Relaxed structures from a DFT study of RuCp2 adsorbed on Si(100)-(2×1), with one H on each dimer atom

They can include metastable forms and reference structures, such as a clean host or a free molecule. Learned potentials proposed many of the starting structures, and made any amorphous part.

A slab (C10H34RuSi56), relaxed in r2SCAN+rVV10 with the first 32 atoms held:
101
Lattice="10.8715 0 0 0 10.8715 0 0 0 31" pbc="T T F"
H 0.806 0.806 5.006
H 6.239 0.804 5
H 1.912 1.912 5.006
H 7.35 1.914 5
H 3.524 3.524 5.006
H 8.957 3.522 5
H 4.63 4.63 5.006
H 10.068 4.632 5
H 0.804 6.239 5
H 6.242 6.242 5.006
H 7.348 7.348 5.006
H 1.914 7.35 5
H 3.522 8.957 5
H 8.959 8.959 5.006
H 4.632 10.068 5
H 10.066 10.066 5.006
Si 0 0 5.928
Si 5.436 0 5.928
Si 2.718 2.718 5.928
Si 8.154 2.718 5.928
Si 0 5.436 5.928
Si 5.436 5.436 5.928
Si 2.718 8.154 5.928
Si 8.154 8.154 5.928
Si 4.077 1.359 7.287
Si 9.513 1.359 7.287
Si 1.359 4.077 7.287
Si 6.795 4.077 7.287
Si 4.077 6.795 7.287
Si 9.513 6.795 7.287
Si 1.359 9.513 7.287
Si 6.795 9.513 7.287
Si 8.13 0.024 8.644
Si 5.459 2.695 8.643
Si 10.848 2.742 8.644
Si 8.178 5.412 8.644
Si 2.694 5.459 8.644
Si 0.024 8.13 8.644
Si 5.413 8.177 8.644
Si 2.741 10.849 8.644
Si 1.358 1.361 9.918
Si 4.077 4.077 9.917
Si 6.796 6.794 9.918
Si 9.513 9.513 9.917
Si 6.795 1.36 10.085
Si 9.513 4.077 10.086
Si 1.359 6.794 10.085
Si 4.077 9.513 10.083
Si -0.001 0.001 11.232
Si 2.718 2.72 11.233
Si 5.437 5.435 11.232
Si 8.155 8.153 11.233
Si 5.436 0 11.484
Si 8.154 2.718 11.487
Si 0 5.436 11.489
Si 2.718 8.154 11.484
Si 9.59 1.282 12.727
Si 4 1.436 12.723
Si 1.437 4 12.729
Si 6.718 4.154 12.727
Si 4.155 6.719 12.722
Si 9.435 6.872 12.729
Si 6.871 9.435 12.723
Si 1.283 9.591 12.722
Si 2.211 0.507 13.942
Si 0.508 2.209 13.946
Si 4.926 3.223 13.943
Si 3.229 4.931 13.943
Si 7.644 5.944 13.946
Si 5.943 7.647 13.942
Si 10.367 8.664 13.944
Si 8.659 10.362 13.944
H 2.589 0.129 15.337
H 0.126 2.589 15.338
H 5.297 2.839 15.338
H 2.861 5.319 15.337
H 8.023 5.56 15.338
H 5.564 8.025 15.337
H 10.754 8.296 15.338
H 8.274 10.733 15.338
H 8.206 2.769 15.545
H 10.792 5.373 15.499
C 8.229 2.787 16.626
C 10.794 5.368 16.58
H 9.782 1.25 17.125
H 1.477 3.833 17.078
H 6.686 4.328 17.14
H 9.253 6.911 17.096
C 0.748 4.553 17.415
C 9.979 6.183 17.425
C 9.063 1.982 17.461
C 7.424 3.612 17.469
Ru 9.526 4.085 17.803
C 8.774 2.311 18.821
C 7.761 3.318 18.826
C 0.442 4.864 18.775
C 10.3 5.871 18.781
H 0.899 4.418 19.645
H 9.239 1.873 19.691
H 7.325 3.776 19.7
H 9.857 6.32 19.656

A slab (C10H34RuSi56), relaxed in r2SCAN+rVV10 with the first 32 atoms held:
101
Lattice="10.8715 0 0 0 10.8715 0 0 0 31" pbc="T T F"
H 0.806 0.806 5.006
H 6.239 0.804 5
H 1.912 1.912 5.006
H 7.35 1.914 5
H 3.524 3.524 5.006
H 8.957 3.522 5
H 4.63 4.63 5.006
H 10.068 4.632 5
H 0.804 6.239 5
H 6.242 6.242 5.006
H 7.348 7.348 5.006
H 1.914 7.35 5
H 3.522 8.957 5
H 8.959 8.959 5.006
H 4.632 10.068 5
H 10.066 10.066 5.006
Si 0 0 5.928
Si 5.436 0 5.928
Si 2.718 2.718 5.928
Si 8.154 2.718 5.928
Si 0 5.436 5.928
Si 5.436 5.436 5.928
Si 2.718 8.154 5.928
Si 8.154 8.154 5.928
Si 4.077 1.359 7.287
Si 9.513 1.359 7.287
Si 1.359 4.077 7.287
Si 6.795 4.077 7.287
Si 4.077 6.795 7.287
Si 9.513 6.795 7.287
Si 1.359 9.513 7.287
Si 6.795 9.513 7.287
Si 8.131 0.024 8.643
Si 5.459 2.696 8.644
Si 10.848 2.741 8.643
Si 8.176 5.413 8.643
Si 2.696 5.46 8.644
Si 0.025 8.13 8.643
Si 5.412 8.176 8.644
Si 2.742 10.846 8.643
Si 1.357 1.355 9.914
Si 4.078 4.078 9.919
Si 6.793 6.793 9.919
Si 9.515 9.514 9.915
Si 6.794 1.36 10.084
Si 9.511 4.077 10.083
Si 1.362 6.796 10.086
Si 4.075 9.509 10.085
Si 2.716 2.714 11.225
Si 5.435 5.436 11.241
Si 8.155 8.155 11.226
Si 0.001 10.87 11.236
Si 8.153 2.719 11.486
Si 0.001 5.437 11.481
Si 2.719 8.152 11.495
Si 5.434 10.869 11.48
Si 9.588 1.283 12.725
Si 3.996 1.431 12.716
Si 1.435 3.997 12.714
Si 6.719 4.153 12.732
Si 4.155 6.715 12.741
Si 9.439 6.875 12.719
Si 6.872 9.435 12.716
Si 1.281 9.589 12.735
Si 2.208 0.513 13.946
Si 0.505 2.215 13.94
Si 4.925 3.213 13.938
Si 3.218 4.915 13.946
Si 7.655 5.947 13.941
Si 5.951 7.654 13.949
Si 10.356 8.664 13.947
Si 8.655 10.366 13.94
H 2.586 0.149 15.343
H 0.131 2.599 15.334
H 5.296 2.821 15.331
H 2.833 5.269 15.343
H 8.047 5.575 15.334
H 5.592 8.041 15.345
H 10.718 8.289 15.344
H 8.272 10.742 15.334
H 2.916 7.914 15.416
H 5.495 5.383 16.133
C 2.756 8.025 16.48
H 1.163 6.51 16.912
H 4.192 9.651 17.038
C 5.311 5.525 17.187
C 1.827 7.282 17.27
C 3.432 8.946 17.337
H 3.717 4.015 17.624
H 6.748 7.153 17.731
C 4.37 4.798 17.977
C 5.977 6.461 18.034
Ru 3.844 6.914 18.007
C 1.926 7.746 18.618
C 2.918 8.774 18.659
C 4.455 5.285 19.317
C 5.448 6.313 19.352
H 1.353 7.383 19.456
H 3.225 9.324 19.535
H 3.873 4.937 20.156
H 5.746 6.876 20.223

A slab (C10H34RuSi56), relaxed in r2SCAN+rVV10 with the first 32 atoms held:
101
Lattice="10.8715 0 0 0 10.8715 0 0 0 31" pbc="T T F"
H 0.806 0.806 5.006
H 6.239 0.804 5
H 1.912 1.912 5.006
H 7.35 1.914 5
H 3.524 3.524 5.006
H 8.957 3.522 5
H 4.63 4.63 5.006
H 10.068 4.632 5
H 0.804 6.239 5
H 6.242 6.242 5.006
H 7.348 7.348 5.006
H 1.914 7.35 5
H 3.522 8.957 5
H 8.959 8.959 5.006
H 4.632 10.068 5
H 10.066 10.066 5.006
Si 0 0 5.928
Si 5.436 0 5.928
Si 2.718 2.718 5.928
Si 8.154 2.718 5.928
Si 0 5.436 5.928
Si 5.436 5.436 5.928
Si 2.718 8.154 5.928
Si 8.154 8.154 5.928
Si 4.077 1.359 7.287
Si 9.513 1.359 7.287
Si 1.359 4.077 7.287
Si 6.795 4.077 7.287
Si 4.077 6.795 7.287
Si 9.513 6.795 7.287
Si 1.359 9.513 7.287
Si 6.795 9.513 7.287
Si 8.13 0.025 8.643
Si 5.458 2.696 8.644
Si 10.848 2.742 8.643
Si 8.178 5.413 8.643
Si 2.695 5.459 8.644
Si 0.024 8.13 8.643
Si 5.413 8.177 8.643
Si 2.741 10.849 8.644
Si 1.359 1.36 9.916
Si 4.077 4.077 9.92
Si 6.795 6.795 9.916
Si 9.513 9.513 9.914
Si 6.794 1.36 10.085
Si 9.513 4.077 10.085
Si 1.36 6.794 10.085
Si 4.077 9.513 10.085
Si 0 -0.001 11.23
Si 2.716 2.718 11.234
Si 5.438 5.437 11.234
Si 8.155 8.155 11.23
Si 5.435 0.001 11.486
Si 8.153 2.719 11.486
Si 0.001 5.435 11.486
Si 2.719 8.154 11.486
Si 9.589 1.281 12.722
Si 3.998 1.436 12.727
Si 1.436 3.999 12.728
Si 6.718 4.156 12.728
Si 4.156 6.719 12.726
Si 9.437 6.873 12.723
Si 6.873 9.437 12.723
Si 1.281 9.59 12.723
Si 2.208 0.505 13.945
Si 0.503 2.209 13.946
Si 4.929 3.225 13.946
Si 3.223 4.933 13.947
Si 7.65 5.947 13.945
Si 5.946 7.651 13.945
Si 10.365 8.662 13.944
Si 8.662 10.365 13.943
H 2.586 0.121 15.338
H 0.116 2.584 15.338
H 5.312 2.84 15.338
H 2.843 5.319 15.338
H 8.035 5.568 15.338
H 5.57 8.037 15.338
H 10.745 8.283 15.338
H 8.284 10.745 15.337
H 2.784 2.766 16.15
H 5.407 5.347 16.142
C 2.709 2.872 17.221
C 5.323 5.41 17.216
H 1.169 4.481 17.463
H 3.788 7.015 17.508
C 1.854 3.78 17.916
H 6.791 3.873 17.921
C 4.466 6.294 17.94
H 4.168 1.349 17.974
C 3.443 2.119 18.188
C 6.058 4.629 18.159
Ru 3.929 4.234 18.409
C 2.058 3.588 19.317
C 4.672 6.06 19.334
C 3.04 2.563 19.485
C 5.655 5.031 19.469
H 1.557 4.122 20.11
H 4.175 6.572 20.143
H 3.407 2.188 20.427
H 6.03 4.631 20.398

A slab (C10H34RuSi56), relaxed in r2SCAN+rVV10 with the first 32 atoms held:
101
Lattice="10.8715 0 0 0 10.8715 0 0 0 31" pbc="T T F"
H 0.806 0.806 5.006
H 6.239 0.804 5
H 1.912 1.912 5.006
H 7.35 1.914 5
H 3.524 3.524 5.006
H 8.957 3.522 5
H 4.63 4.63 5.006
H 10.068 4.632 5
H 0.804 6.239 5
H 6.242 6.242 5.006
H 7.348 7.348 5.006
H 1.914 7.35 5
H 3.522 8.957 5
H 8.959 8.959 5.006
H 4.632 10.068 5
H 10.066 10.066 5.006
Si 0 0 5.928
Si 5.436 0 5.928
Si 2.718 2.718 5.928
Si 8.154 2.718 5.928
Si 0 5.436 5.928
Si 5.436 5.436 5.928
Si 2.718 8.154 5.928
Si 8.154 8.154 5.928
Si 4.077 1.359 7.287
Si 9.513 1.359 7.287
Si 1.359 4.077 7.287
Si 6.795 4.077 7.287
Si 4.077 6.795 7.287
Si 9.513 6.795 7.287
Si 1.359 9.513 7.287
Si 6.795 9.513 7.287
Si 8.133 0.021 8.641
Si 5.458 2.696 8.64
Si 10.849 2.745 8.642
Si 8.18 5.416 8.646
Si 2.693 5.46 8.646
Si 0.027 8.127 8.647
Si 5.41 8.175 8.642
Si 2.738 10.848 8.646
Si 1.359 1.367 9.918
Si 4.077 4.077 9.915
Si 6.79 6.794 9.918
Si 9.514 9.51 9.916
Si 6.797 1.36 10.074
Si 9.534 4.096 10.087
Si 1.36 6.792 10.097
Si 4.06 9.492 10.083
Si 0.001 0.003 11.227
Si 2.714 2.731 11.236
Si 5.429 5.435 11.234
Si 8.153 8.15 11.231
Si 5.424 10.859 11.45
Si 8.168 2.733 11.455
Si 0.025 5.436 11.525
Si 2.72 8.127 11.517
Si 9.59 1.308 12.699
Si 4 1.417 12.685
Si 6.737 4.153 12.696
Si 9.436 6.886 12.745
Si 6.847 9.438 12.695
Si 1.263 9.585 12.733
Si 1.502 4.021 12.781
Si 4.141 6.653 12.77
Si 2.213 0.504 13.925
Si 0.515 2.213 13.929
Si 4.979 3.169 13.892
Si 7.637 5.945 13.94
Si 5.934 7.65 13.929
Si 10.289 8.735 13.944
Si 8.604 10.422 13.896
Si 3.289 4.879 14.147
H 1.945 7.175 14.534
H 0.162 5.189 15.002
H 5.466 2.644 15.204
H 2.6 0.135 15.324
H 0.133 2.557 15.337
H 8.001 5.555 15.338
H 5.581 8.046 15.329
H 8.226 10.799 15.293
H 10.556 8.476 15.383
C 1.575 6.843 15.494
C 0.606 5.827 15.753
H 3.96 6.189 15.811
H 2.996 2.401 16.431
Ru 2.76 5.367 16.436
H 5.204 3.898 16.843
C 1.843 7.434 16.762
H 2.516 8.266 16.912
C 10.859 6.125 17.045
C 3.079 3.248 17.095
C 4.25 4.024 17.326
H 10.017 5.591 17.459
C 0.728 7.09 17.649
H 1.054 3.333 18.045
C 2.061 3.718 17.989
C 3.921 5.031 18.281
H 0.589 7.488 18.644
C 2.576 4.796 18.718
H 4.596 5.779 18.668
H 2.033 5.397 19.428
